Relaxed structures from a DFT study of these cases:
- (benzene)(1,3-cyclohexadiene)ruthenium adsorbed on amorphous Ta2O5 with 4.7 OH per nm²
- the reaction O-H* + Ru(C6H6)(chd) → O-Ru(C6H6)(chd·H)* (Ru(C6H6)(chd) = (benzene)(1,3-cyclohexadiene)ruthenium) on amorphous Ta2O5 with 4.7 OH per nm²
- the reaction O-H* + Ru(C6H6)(chd) → O-Ru(chd)(C6H6·H)* (Ru(C6H6)(chd) = (benzene)(1,3-cyclohexadiene)ruthenium) on amorphous Ta2O5 with 4.7 OH per nm²
- the reaction Ru(C6H6)(chd) → Ru(C6H6)* + chd (Ru(C6H6)(chd) = (benzene)(1,3-cyclohexadiene)ruthenium) on amorphous Ta2O5 with 4.7 OH per nm²

They can include metastable forms and reference structures, such as a clean host or a free molecule. Learned potentials proposed many of the starting structures, and made any amorphous part.

A slab (C12H26O66RuTa24), relaxed in r2SCAN+rVV10 with the first 49 atoms held:
129
Lattice="11.1278 0 0 -0.443 11.4116 0 0 0 35" pbc="T T F"
H 3.724 9.519 6
H 2.882 7.387 6.176
O 2.842 9.295 6.318
O 2.924 6.495 6.567
H 0.595 9.244 6.573
H 1.854 0.684 7.546
O 0.745 9.534 7.479
H 6.773 5.905 7.679
O 9.882 7.999 7.74
O 7.698 6.181 7.752
O 4.599 10.292 7.785
O 2.536 0.328 8.125
O 4.84 5.154 8.054
Ta 2.679 9.712 8.248
Ta 3.183 6.081 8.387
O 7.596 0.341 8.471
O 9.711 10.951 8.577
H 5.228 4.592 8.747
O 1.61 5.16 8.701
O 10.525 2.332 8.774
O 10.202 5.142 8.752
Ta 9.133 6.652 8.841
O 3.209 7.957 8.753
Ta 5.841 0.005 9.033
O 1.934 2.64 8.963
Ta 10.502 9.309 9.037
O 4.866 1.625 9.154
Ta 9.224 1.087 9.33
Ta 0.372 3.85 9.551
O 7.918 2.576 9.663
O 1.227 9.526 9.707
Ta 3.028 1.444 9.814
O 8.508 8.423 9.819
O 3.427 10.754 9.916
O -0.254 7.551 10.128
O 3.652 5.792 10.381
O 8.093 5.994 10.474
O 5.946 4.169 10.618
O 5.814 10.594 10.649
Ta 7.89 4.029 10.814
O 9.86 3.814 10.904
O 9.649 0.663 11.041
O 5.704 8.032 10.97
O 10.435 9.963 11.014
O 1.763 1.004 11.234
O 3.557 2.826 11.165
O 1.224 3.877 11.188
Ta 7.494 7.897 11.373
O 2.809 8.551 11.393
Ta 0.81 8.426 11.545
Ta 4.327 4.612 11.553
Ta 4.38 9.511 11.608
Ta -0.214 11.403 12.221
O 1.222 6.763 12.409
O 7.701 9.408 12.461
O 3.774 11.199 12.513
O -0.041 2.028 12.562
O 8.012 3.51 12.586
Ta 1.955 2.715 12.714
O 10.198 8.093 12.702
O 0.979 9.978 12.737
O 2.919 4.595 12.95
O 5.373 5.511 12.893
Ta 10.044 3.593 12.971
O 9.964 5.431 12.998
O 7.693 6.819 12.998
O 4.836 8.983 13.335
O 3.576 2.282 13.67
O 9.68 11.119 13.698
O 1.628 0.87 13.768
O 0.793 3.921 13.843
Ta 1.744 5.835 14.021
Ta 3.481 0.374 14.08
Ta 9.651 7.026 14.078
O 3.084 7.133 14.223
Ta 8.168 10.164 14.167
O 6.643 11.273 14.236
Ta 6.491 5.95 14.33
O 9.402 3.16 14.746
O 0.152 6.682 14.914
O 8.643 8.488 14.945
O 2.922 10.046 14.975
Ta 4.022 8.516 15.13
O 8.338 5.681 15.159
O 6.295 4.287 15.269
O 5.675 7.243 15.285
O 4.813 0.793 15.465
H 0.451 10.444 15.698
O 2.319 5.274 15.826
Ta 8.031 3.768 15.872
Ta 6.52 0.345 16.075
H 10.33 0.804 16.164
O 5.403 9.689 16.159
O 7.957 10.753 16.16
O 7.381 2.029 16.267
H 1.873 4.57 16.304
H 6.067 9.12 16.57
C 0.455 10.97 16.643
H 2.949 6.916 16.769
O 3.318 7.82 16.768
C 11.07 0.558 16.914
H 8.516 10.492 16.927
H 9.857 7.215 17.247
H 7.896 8.382 17.305
H 2.139 9.861 17.454
O 8.635 4.239 17.592
C 1.431 10.659 17.634
H 8.88 5.128 17.881
O 6.266 0.178 17.969
C 11.031 1.209 18.17
C 9.595 7.483 18.275
C 8.29 8.287 18.322
H 10.251 1.929 18.382
H 5.414 10.847 18.419
Ru 10.59 10.399 18.566
H 9.491 6.543 18.847
H 0.591 7.83 18.75
H 7.525 7.761 18.91
C 10.734 8.27 18.889
C 8.548 9.662 18.924
H 7.711 10.355 18.866
C 1.449 11.362 18.858
C 0.874 0.89 19.152
H 2.185 11.109 19.612
H 0.846 1.376 20.119
C 10.509 8.966 20.121
C 9.317 9.745 20.133
H 0.101 9.016 20.93
H 9.072 10.404 20.959

A slab (C12H26O66RuTa24), relaxed in r2SCAN+rVV10 with the first 49 atoms held:
129
Lattice="11.1278 0 0 -0.443 11.4116 0 0 0 35" pbc="T T F"
H 3.724 9.519 6
H 2.882 7.387 6.176
O 2.842 9.295 6.318
O 2.924 6.495 6.567
H 0.595 9.244 6.573
H 1.854 0.684 7.546
O 0.745 9.534 7.479
H 6.773 5.905 7.679
O 9.882 7.999 7.74
O 7.698 6.181 7.752
O 4.599 10.292 7.785
O 2.536 0.328 8.125
O 4.84 5.154 8.054
Ta 2.679 9.712 8.248
Ta 3.183 6.081 8.387
O 7.596 0.341 8.471
O 9.711 10.951 8.577
H 5.228 4.592 8.747
O 1.61 5.16 8.701
O 10.525 2.332 8.774
O 10.202 5.142 8.752
Ta 9.133 6.652 8.841
O 3.209 7.957 8.753
Ta 5.841 0.005 9.033
O 1.934 2.64 8.963
Ta 10.502 9.309 9.037
O 4.866 1.625 9.154
Ta 9.224 1.087 9.33
Ta 0.372 3.85 9.551
O 7.918 2.576 9.663
O 1.227 9.526 9.707
Ta 3.028 1.444 9.814
O 8.508 8.423 9.819
O 3.427 10.754 9.916
O -0.254 7.551 10.128
O 3.652 5.792 10.381
O 8.093 5.994 10.474
O 5.946 4.169 10.618
O 5.814 10.594 10.649
Ta 7.89 4.029 10.814
O 9.86 3.814 10.904
O 9.649 0.663 11.041
O 5.704 8.032 10.97
O 10.435 9.963 11.014
O 1.763 1.004 11.234
O 3.557 2.826 11.165
O 1.224 3.877 11.188
Ta 7.494 7.897 11.373
O 2.809 8.551 11.393
Ta 0.809 8.425 11.545
Ta 4.328 4.614 11.554
Ta 4.379 9.512 11.612
Ta -0.215 11.402 12.219
O 1.217 6.76 12.405
O 7.695 9.404 12.467
O 3.775 11.203 12.518
O -0.034 2.027 12.565
O 8.015 3.511 12.587
Ta 1.959 2.714 12.713
O 10.195 8.094 12.701
O 0.976 9.974 12.739
O 2.919 4.596 12.947
O 5.373 5.515 12.893
Ta 10.048 3.595 12.968
O 9.972 5.431 13.003
O 7.695 6.818 12.997
O 4.826 8.986 13.341
O 3.576 2.285 13.68
O 9.665 11.125 13.676
O 1.634 0.863 13.771
O 0.799 3.915 13.846
Ta 1.742 5.837 14.018
Ta 3.487 0.376 14.089
Ta 9.652 7.028 14.082
O 3.076 7.134 14.212
Ta 8.168 10.161 14.168
O 6.655 11.272 14.245
Ta 6.49 5.959 14.33
O 9.414 3.173 14.744
O 0.154 6.692 14.92
O 8.648 8.484 14.954
O 2.903 10.052 14.982
Ta 4.003 8.519 15.138
O 8.337 5.69 15.166
O 6.299 4.291 15.264
O 5.667 7.25 15.281
O 4.815 0.788 15.488
H 0.511 10.315 15.52
H 0.334 1.313 15.827
O 2.325 5.269 15.821
Ta 8.032 3.765 15.864
Ta 6.522 0.34 16.096
O 7.389 2.028 16.227
O 5.366 9.699 16.169
O 7.925 10.716 16.176
H 1.885 4.561 16.298
C -0.011 10.637 16.412
C 0.081 0.588 16.59
H 6.002 9.137 16.627
H 2.96 6.879 16.76
O 3.312 7.79 16.756
H 8.453 10.427 16.933
H -0.069 8.645 17.271
C -0.358 9.681 17.401
O 8.636 4.214 17.598
H 3.551 1.397 17.672
C 10.585 0.999 17.788
H 3.344 10.24 17.769
H 8.779 5.101 17.936
O 6.338 0.206 17.985
H 10.382 2.05 17.96
Ru 0.812 11.281 18.375
C 3.157 0.816 18.498
H 5.231 11.149 18.5
C 10.084 10.094 18.581
C 2.871 10.808 18.563
C 10.214 0.046 18.786
H 2.033 2.391 19.416
H 9.861 9.37 19.354
C 2.331 1.351 19.537
H 2.109 9.108 19.616
H 9.717 0.366 19.691
C 2.174 10.194 19.653
C 2.525 0.906 20.972
C 2.235 10.793 21.042
H 3.402 1.409 21.401
H 3.18 10.516 21.53
H 1.667 1.232 21.565
H 1.441 10.356 21.652

A slab (C12H26O66RuTa24), relaxed in r2SCAN+rVV10 with the first 49 atoms held:
129
Lattice="11.1278 0 0 -0.443 11.4116 0 0 0 35" pbc="T T F"
H 3.724 9.519 6
H 2.882 7.387 6.176
O 2.842 9.295 6.318
O 2.924 6.495 6.567
H 0.595 9.244 6.573
H 1.854 0.684 7.546
O 0.745 9.534 7.479
H 6.773 5.905 7.679
O 9.882 7.999 7.74
O 7.698 6.181 7.752
O 4.599 10.292 7.785
O 2.536 0.328 8.125
O 4.84 5.154 8.054
Ta 2.679 9.712 8.248
Ta 3.183 6.081 8.387
O 7.596 0.341 8.471
O 9.711 10.951 8.577
H 5.228 4.592 8.747
O 1.61 5.16 8.701
O 10.525 2.332 8.774
O 10.202 5.142 8.752
Ta 9.133 6.652 8.841
O 3.209 7.957 8.753
Ta 5.841 0.005 9.033
O 1.934 2.64 8.963
Ta 10.502 9.309 9.037
O 4.866 1.625 9.154
Ta 9.224 1.087 9.33
Ta 0.372 3.85 9.551
O 7.918 2.576 9.663
O 1.227 9.526 9.707
Ta 3.028 1.444 9.814
O 8.508 8.423 9.819
O 3.427 10.754 9.916
O -0.254 7.551 10.128
O 3.652 5.792 10.381
O 8.093 5.994 10.474
O 5.946 4.169 10.618
O 5.814 10.594 10.649
Ta 7.89 4.029 10.814
O 9.86 3.814 10.904
O 9.649 0.663 11.041
O 5.704 8.032 10.97
O 10.435 9.963 11.014
O 1.763 1.004 11.234
O 3.557 2.826 11.165
O 1.224 3.877 11.188
Ta 7.494 7.897 11.373
O 2.809 8.551 11.393
Ta 4.324 4.611 11.554
Ta 0.807 8.419 11.557
Ta 4.371 9.523 11.596
Ta -0.211 11.403 12.216
O 1.237 6.784 12.445
O 7.715 9.411 12.453
O 3.75 11.202 12.506
O -0.048 2.032 12.559
O 8.004 3.501 12.585
Ta 1.953 2.709 12.71
O 10.2 8.098 12.724
O 0.996 9.987 12.72
O 2.915 4.588 12.95
O 5.371 5.495 12.901
Ta 10.026 3.587 12.977
O 9.965 5.428 12.983
O 7.684 6.824 12.997
O 4.846 9.039 13.343
O 3.564 2.275 13.684
O 9.705 11.11 13.696
O 1.614 0.874 13.77
O 0.785 3.914 13.838
Ta 1.709 5.782 14.045
Ta 3.457 0.361 14.081
Ta 9.643 7.007 14.085
O 3.03 7.19 14.218
Ta 8.205 10.145 14.153
O 6.691 11.263 14.229
Ta 6.476 5.957 14.339
O 9.386 3.202 14.758
O 0.128 6.635 14.937
O 8.645 8.477 14.965
O 2.871 10.055 15
O 8.324 5.686 15.14
Ta 3.985 8.521 15.072
O 6.263 4.34 15.346
O 5.647 7.264 15.263
O 4.803 0.764 15.467
O 2.363 5.271 15.768
Ta 8.016 3.788 15.899
Ta 6.528 0.331 16.042
O 7.337 2.029 16.148
H 1.129 2.839 16.076
O 5.402 9.692 16.143
O 8.002 10.758 16.154
H 10.132 1.436 16.448
H 2.721 5.922 16.392
H 6.094 9.086 16.435
H 4.062 3.004 16.715
O 3.355 7.814 16.792
H 0.459 0.578 16.882
H 8.457 10.414 16.926
C 0.657 2.69 17.043
C 10.959 1.428 17.169
H 0.463 4.882 17.328
H 3.402 8.275 17.631
C 0.326 3.892 17.749
O 8.463 4.209 17.656
H 3.706 0.763 17.775
C 3.888 2.93 17.782
O 6.435 0.182 17.955
H 9.32 4.054 18.099
H 4.01 5.068 18.097
C 3.674 1.656 18.384
H 5.737 10.835 18.48
C 10.452 1.267 18.607
C 3.842 4.105 18.565
H 9.358 1.38 18.65
Ru 1.917 2.942 18.777
H 10.671 0.265 18.987
C -0.031 3.682 19.127
C -0.013 2.296 19.51
C 3.367 1.577 19.754
H 10.933 4.509 19.81
C 3.5 4.026 19.934
H 3.148 0.618 20.206
C 3.254 2.764 20.529
H 3.413 4.928 20.528
H 11.029 2.095 20.576
H 2.959 2.701 21.569

A slab (C12H26O66RuTa24), relaxed in r2SCAN+rVV10 with the first 49 atoms held:
129
Lattice="11.1278 0 0 -0.443 11.4116 0 0 0 35" pbc="T T F"
H 3.724 9.519 6
H 2.882 7.387 6.176
O 2.842 9.295 6.318
O 2.924 6.495 6.567
H 0.595 9.244 6.573
H 1.854 0.684 7.546
O 0.745 9.534 7.479
H 6.773 5.905 7.679
O 9.882 7.999 7.74
O 7.698 6.181 7.752
O 4.599 10.292 7.785
O 2.536 0.328 8.125
O 4.84 5.154 8.054
Ta 2.679 9.712 8.248
Ta 3.183 6.081 8.387
O 7.596 0.341 8.471
O 9.711 10.951 8.577
H 5.228 4.592 8.747
O 1.61 5.16 8.701
O 10.525 2.332 8.774
O 10.202 5.142 8.752
Ta 9.133 6.652 8.841
O 3.209 7.957 8.753
Ta 5.841 0.005 9.033
O 1.934 2.64 8.963
Ta 10.502 9.309 9.037
O 4.866 1.625 9.154
Ta 9.224 1.087 9.33
Ta 0.372 3.85 9.551
O 7.918 2.576 9.663
O 1.227 9.526 9.707
Ta 3.028 1.444 9.814
O 8.508 8.423 9.819
O 3.427 10.754 9.916
O -0.254 7.551 10.128
O 3.652 5.792 10.381
O 8.093 5.994 10.474
O 5.946 4.169 10.618
O 5.814 10.594 10.649
Ta 7.89 4.029 10.814
O 9.86 3.814 10.904
O 9.649 0.663 11.041
O 5.704 8.032 10.97
O 10.435 9.963 11.014
O 1.763 1.004 11.234
O 3.557 2.826 11.165
O 1.224 3.877 11.188
Ta 7.494 7.897 11.373
O 2.809 8.551 11.393
Ta 0.81 8.425 11.546
Ta 4.327 4.614 11.554
Ta 4.379 9.515 11.609
Ta -0.216 11.404 12.221
O 1.229 6.762 12.411
O 7.701 9.403 12.465
O 3.768 11.198 12.511
O -0.045 2.029 12.556
O 8.008 3.508 12.586
Ta 1.953 2.713 12.712
O 10.206 8.089 12.704
O 0.982 9.98 12.732
O 5.37 5.525 12.888
Ta 10.04 3.588 12.973
O 2.919 4.594 12.95
O 9.965 5.426 12.99
O 7.698 6.816 12.996
O 4.846 8.999 13.345
O 3.566 2.274 13.668
O 9.682 11.113 13.699
O 1.613 0.869 13.767
O 0.791 3.918 13.845
Ta 1.742 5.828 14.022
Ta 3.46 0.362 14.077
Ta 9.653 7.015 14.075
O 3.072 7.142 14.235
Ta 8.175 10.154 14.174
O 6.642 11.268 14.23
Ta 6.489 5.96 14.327
O 9.395 3.15 14.744
O 0.151 6.664 14.915
O 8.657 8.479 14.942
O 2.898 10.032 14.952
Ta 4.023 8.514 15.127
O 8.332 5.669 15.155
O 6.274 4.293 15.257
O 5.681 7.265 15.273
O 4.783 0.786 15.468
H 0.421 10.476 15.697
O 2.337 5.264 15.82
Ta 8.002 3.749 15.854
Ta 6.49 0.309 16.056
O 7.953 10.737 16.149
H 10.285 0.81 16.212
O 7.348 2.014 16.234
O 5.321 9.739 16.24
H 1.913 4.542 16.29
C 0.428 10.984 16.652
H 2.988 6.915 16.788
O 3.351 7.82 16.78
H 8.483 10.436 16.921
C 11.034 0.558 16.95
H 5.728 9.271 16.981
H 9.978 7.215 17.182
H 7.929 8.256 17.282
H 2.136 9.885 17.43
O 8.57 4.2 17.595
C 1.416 10.668 17.628
H 8.85 5.084 17.87
O 6.375 0.175 17.986
C 11.002 1.187 18.217
C 9.695 7.431 18.215
C 8.356 8.172 18.285
H 10.223 1.907 18.443
H 6.842 0.788 18.559
Ru 10.585 10.366 18.569
H 9.637 6.463 18.746
H 0.669 7.843 18.733
H 7.687 10.2 18.838
H 7.629 7.614 18.891
C 10.794 8.243 18.866
C 8.561 9.554 18.895
C 1.437 11.345 18.867
C 0.852 0.854 19.189
H 2.185 11.084 19.605
C 10.531 8.914 20.106
C 9.315 9.655 20.113
H 0.828 1.322 20.166
H 0.113 8.976 20.923
H 9.036 10.29 20.947

A slab (C12H26O66RuTa24), relaxed in r2SCAN+rVV10 with the first 49 atoms held:
129
Lattice="11.1278 0 0 -0.443 11.4116 0 0 0 35" pbc="T T F"
H 3.724 9.519 6
H 2.882 7.387 6.176
O 2.842 9.295 6.318
O 2.924 6.495 6.567
H 0.595 9.244 6.573
H 1.854 0.684 7.546
O 0.745 9.534 7.479
H 6.773 5.905 7.679
O 9.882 7.999 7.74
O 7.698 6.181 7.752
O 4.599 10.292 7.785
O 2.536 0.328 8.125
O 4.84 5.154 8.054
Ta 2.679 9.712 8.248
Ta 3.183 6.081 8.387
O 7.596 0.341 8.471
O 9.711 10.951 8.577
H 5.228 4.592 8.747
O 1.61 5.16 8.701
O 10.525 2.332 8.774
O 10.202 5.142 8.752
Ta 9.133 6.652 8.841
O 3.209 7.957 8.753
Ta 5.841 0.005 9.033
O 1.934 2.64 8.963
Ta 10.502 9.309 9.037
O 4.866 1.625 9.154
Ta 9.224 1.087 9.33
Ta 0.372 3.85 9.551
O 7.918 2.576 9.663
O 1.227 9.526 9.707
Ta 3.028 1.444 9.814
O 8.508 8.423 9.819
O 3.427 10.754 9.916
O -0.254 7.551 10.128
O 3.652 5.792 10.381
O 8.093 5.994 10.474
O 5.946 4.169 10.618
O 5.814 10.594 10.649
Ta 7.89 4.029 10.814
O 9.86 3.814 10.904
O 9.649 0.663 11.041
O 5.704 8.032 10.97
O 10.435 9.963 11.014
O 1.763 1.004 11.234
O 3.557 2.826 11.165
O 1.224 3.877 11.188
Ta 7.494 7.897 11.373
O 2.809 8.551 11.393
Ta 4.329 4.611 11.55
Ta 0.812 8.426 11.545
Ta 4.376 9.517 11.608
Ta -0.206 11.407 12.213
O 1.216 6.747 12.389
O 7.723 9.412 12.453
O 3.754 11.217 12.5
O -0.049 2.036 12.563
O 8.006 3.505 12.585
Ta 1.945 2.722 12.716
O 10.221 8.107 12.736
O 1.002 9.991 12.717
O 2.92 4.599 12.943
O 5.374 5.499 12.899
Ta 10.035 3.6 12.981
O 9.949 5.44 12.976
O 7.691 6.834 13.002
O 4.825 9.028 13.342
O 3.556 2.293 13.702
O 9.713 11.113 13.699
O 1.617 0.88 13.767
O 0.788 3.936 13.833
Ta 1.76 5.848 14.008
Ta 3.464 0.373 14.072
Ta 9.66 7.01 14.088
O 3.04 7.219 14.175
Ta 8.215 10.144 14.152
O 6.705 11.267 14.229
Ta 6.478 5.97 14.335
O 9.39 3.217 14.764
O 0.156 6.628 14.925
O 8.661 8.48 14.97
O 2.877 10.086 15.027
O 8.328 5.698 15.147
Ta 3.983 8.552 15.138
O 6.268 4.343 15.338
O 5.649 7.274 15.259
O 4.828 0.778 15.445
O 2.459 5.302 15.758
Ta 8.017 3.807 15.901
Ta 6.544 0.346 16.04
H 0.898 2.779 16.014
O 5.406 9.696 16.146
O 7.349 2.04 16.164
O 8.005 10.755 16.159
H 2.218 4.592 16.369
H 4.11 3.03 16.535
H 6.087 9.093 16.468
H 9.948 1.476 16.715
H 2.97 6.868 16.685
O 3.332 7.776 16.751
H 8.435 10.37 16.926
C 0.543 2.731 17.041
H 0.299 0.619 17.062
H 0.328 4.955 17.155
C 10.844 1.501 17.347
C 3.918 3.003 17.602
H 3.663 0.844 17.673
C 0.28 3.998 17.666
O 8.431 4.239 17.666
H 4.13 5.144 17.843
O 6.405 0.172 17.949
H 9.285 4.134 18.122
C 3.67 1.759 18.249
C 3.927 4.207 18.346
H 5.603 10.826 18.415
Ru 1.952 3.115 18.64
C 10.484 1.459 18.835
H 9.398 1.564 18.978
C 0.042 3.911 19.08
H 10.757 0.496 19.275
C 3.386 1.735 19.624
C 0.084 2.566 19.578
C 3.612 4.186 19.722
H -0.059 4.797 19.699
H 3.145 0.8 20.112
H 3.572 5.11 20.285
C 3.325 2.954 20.357
H 0.101 2.46 20.661
H 3.041 2.937 21.401

A slab (C12H26O66RuTa24), relaxed in r2SCAN+rVV10 with the first 49 atoms held:
129
Lattice="11.1278 0 0 -0.443 11.4116 0 0 0 35" pbc="T T F"
H 3.724 9.519 6
H 2.882 7.387 6.176
O 2.842 9.295 6.318
O 2.924 6.495 6.567
H 0.595 9.244 6.573
H 1.854 0.684 7.546
O 0.745 9.534 7.479
H 6.773 5.905 7.679
O 9.882 7.999 7.74
O 7.698 6.181 7.752
O 4.599 10.292 7.785
O 2.536 0.328 8.125
O 4.84 5.154 8.054
Ta 2.679 9.712 8.248
Ta 3.183 6.081 8.387
O 7.596 0.341 8.471
O 9.711 10.951 8.577
H 5.228 4.592 8.747
O 1.61 5.16 8.701
O 10.525 2.332 8.774
O 10.202 5.142 8.752
Ta 9.133 6.652 8.841
O 3.209 7.957 8.753
Ta 5.841 0.005 9.033
O 1.934 2.64 8.963
Ta 10.502 9.309 9.037
O 4.866 1.625 9.154
Ta 9.224 1.087 9.33
Ta 0.372 3.85 9.551
O 7.918 2.576 9.663
O 1.227 9.526 9.707
Ta 3.028 1.444 9.814
O 8.508 8.423 9.819
O 3.427 10.754 9.916
O -0.254 7.551 10.128
O 3.652 5.792 10.381
O 8.093 5.994 10.474
O 5.946 4.169 10.618
O 5.814 10.594 10.649
Ta 7.89 4.029 10.814
O 9.86 3.814 10.904
O 9.649 0.663 11.041
O 5.704 8.032 10.97
O 10.435 9.963 11.014
O 1.763 1.004 11.234
O 3.557 2.826 11.165
O 1.224 3.877 11.188
Ta 7.494 7.897 11.373
O 2.809 8.551 11.393
Ta 0.811 8.425 11.546
Ta 4.33 4.613 11.553
Ta 4.377 9.512 11.61
Ta -0.215 11.404 12.219
O 1.223 6.761 12.406
O 7.713 9.41 12.458
O 3.755 11.196 12.513
O -0.043 2.03 12.556
O 8.009 3.513 12.585
Ta 1.951 2.714 12.714
O 10.207 8.102 12.712
O 0.989 9.984 12.731
O 5.376 5.505 12.899
Ta 10.048 3.598 12.966
O 2.924 4.587 12.953
O 9.965 5.439 12.984
O 7.696 6.826 12.998
O 4.826 8.995 13.34
O 3.562 2.265 13.676
O 9.682 11.119 13.693
O 1.605 0.866 13.777
O 0.79 3.926 13.835
Ta 1.758 5.837 14.018
Ta 3.449 0.354 14.079
Ta 9.661 7.016 14.078
O 3.094 7.138 14.202
Ta 8.183 10.152 14.164
O 6.626 11.219 14.234
Ta 6.488 5.965 14.336
O 9.397 3.176 14.734
O 0.16 6.677 14.913
O 8.658 8.489 14.959
O 2.891 10.04 15.003
Ta 4.015 8.516 15.141
O 8.344 5.687 15.151
O 6.283 4.345 15.333
O 5.693 7.283 15.273
O 4.774 0.775 15.478
O 2.336 5.282 15.819
Ta 8.039 3.786 15.87
Ta 6.5 0.349 16.041
H 10.399 1.1 16.098
O 7.334 2.042 16.137
H 0.566 9.648 16.081
H 1.414 2.271 16.193
O 5.387 9.699 16.187
O 7.979 10.788 16.152
H 1.863 4.618 16.331
H 6.075 9.121 16.538
H 0.204 3.457 16.628
H 2.97 6.857 16.742
O 3.341 7.761 16.748
H 8.592 10.677 16.898
C 0.691 2.531 16.972
C 10.783 1.427 17.061
H 9.603 8.833 17.162
C 0.479 9.648 17.161
H 2.473 10.45 17.468
O 8.596 4.176 17.621
C 10.413 9.212 17.776
C 1.561 10.118 17.943
O 6.377 0.227 17.958
H 8.81 1.151 18.104
C 9.866 1.395 18.171
H 2.455 2.53 18.243
H 9.072 3.544 18.18
C 1.384 2.731 18.326
H 5.646 10.871 18.455
Ru -0.217 11.316 18.484
H 1.293 3.772 18.67
C 10.269 9.294 19.185
C 10.495 1.605 19.437
C 0.784 1.796 19.355
C 1.429 10.134 19.354
H 9.341 8.99 19.655
C 0.237 9.708 19.98
H 2.236 10.527 19.96
H 1.323 1.753 20.3
H 9.946 1.506 20.367
H 0.141 9.763 21.056

A slab (C6H18O66RuTa24), relaxed in r2SCAN+rVV10 with the first 49 atoms held:
115
Lattice="11.1278 0 0 -0.443 11.4116 0 0 0 35" pbc="T T F"
H 3.724 9.519 6
H 2.882 7.387 6.176
O 2.842 9.295 6.318
O 2.924 6.495 6.567
H 0.595 9.244 6.573
H 1.854 0.684 7.546
O 0.745 9.534 7.479
H 6.773 5.905 7.679
O 9.882 7.999 7.74
O 7.698 6.181 7.752
O 4.599 10.292 7.785
O 2.536 0.328 8.125
O 4.84 5.154 8.054
Ta 2.679 9.712 8.248
Ta 3.183 6.081 8.387
O 7.596 0.341 8.471
O 9.711 10.951 8.577
H 5.228 4.592 8.747
O 1.61 5.16 8.701
O 10.525 2.332 8.774
O 10.202 5.142 8.752
Ta 9.133 6.652 8.841
O 3.209 7.957 8.753
Ta 5.841 0.005 9.033
O 1.934 2.64 8.963
Ta 10.502 9.309 9.037
O 4.866 1.625 9.154
Ta 9.224 1.087 9.33
Ta 0.372 3.85 9.551
O 7.918 2.576 9.663
O 1.227 9.526 9.707
Ta 3.028 1.444 9.814
O 8.508 8.423 9.819
O 3.427 10.754 9.916
O -0.254 7.551 10.128
O 3.652 5.792 10.381
O 8.093 5.994 10.474
O 5.946 4.169 10.618
O 5.814 10.594 10.649
Ta 7.89 4.029 10.814
O 9.86 3.814 10.904
O 9.649 0.663 11.041
O 5.704 8.032 10.97
O 10.435 9.963 11.014
O 1.763 1.004 11.234
O 3.557 2.826 11.165
O 1.224 3.877 11.188
Ta 7.494 7.897 11.373
O 2.809 8.551 11.393
Ta 4.329 4.609 11.547
Ta 0.823 8.456 11.527
Ta 4.38 9.519 11.646
Ta 0.233 0.004 12.22
O 1.222 6.748 12.367
O 7.705 9.4 12.484
O 3.769 11.241 12.486
O -0.044 2.036 12.567
O 8.015 3.523 12.591
Ta 1.964 2.71 12.721
O 10.241 8.106 12.731
O 0.998 9.995 12.717
O 2.922 4.596 12.937
O 5.392 5.491 12.884
Ta 10.047 3.599 12.972
O 9.992 5.436 12.979
O 7.735 6.817 12.988
O 4.786 9.016 13.369
O 3.551 2.31 13.709
O 9.695 11.108 13.701
O 1.622 0.872 13.756
O 0.814 3.926 13.868
Ta 1.732 5.85 13.942
Ta 3.472 0.357 14.076
Ta 9.671 7.017 14.079
O 3.101 7.131 14.099
Ta 8.198 10.145 14.173
Ta 6.509 5.962 14.305
O 6.698 11.287 14.268
O 9.394 3.169 14.741
O 0.166 6.629 14.916
O 8.689 8.482 14.981
O 2.916 10.126 15.001
O 8.352 5.675 15.155
O 5.724 7.318 15.174
Ta 3.919 8.438 15.186
O 6.285 4.322 15.315
O 4.821 0.829 15.47
O 2.52 5.413 15.799
Ta 8.016 3.755 15.871
Ta 6.494 0.334 16.073
H 2.257 4.581 16.204
O 5.328 9.687 16.162
O 7.952 10.697 16.199
O 7.363 2.023 16.269
O 2.328 8.159 16.429
H 6.062 9.09 16.359
H 1.986 8.944 16.868
H 8.338 10.234 16.946
Ru 3.484 6.709 17.277
H 6.338 6.096 17.524
O 8.581 4.242 17.61
H 4.827 4.13 17.762
H 9.001 5.08 17.823
O 6.312 0.159 17.986
C 5.412 6.187 18.075
C 4.562 5.067 18.238
H 5.598 8.334 18.446
H 5.459 10.82 18.417
C 4.989 7.447 18.582
C 3.391 5.143 19.059
H 2.784 4.256 19.204
C 3.715 7.544 19.211
C 2.96 6.368 19.547
H 3.352 8.518 19.523
H 2.038 6.451 20.109
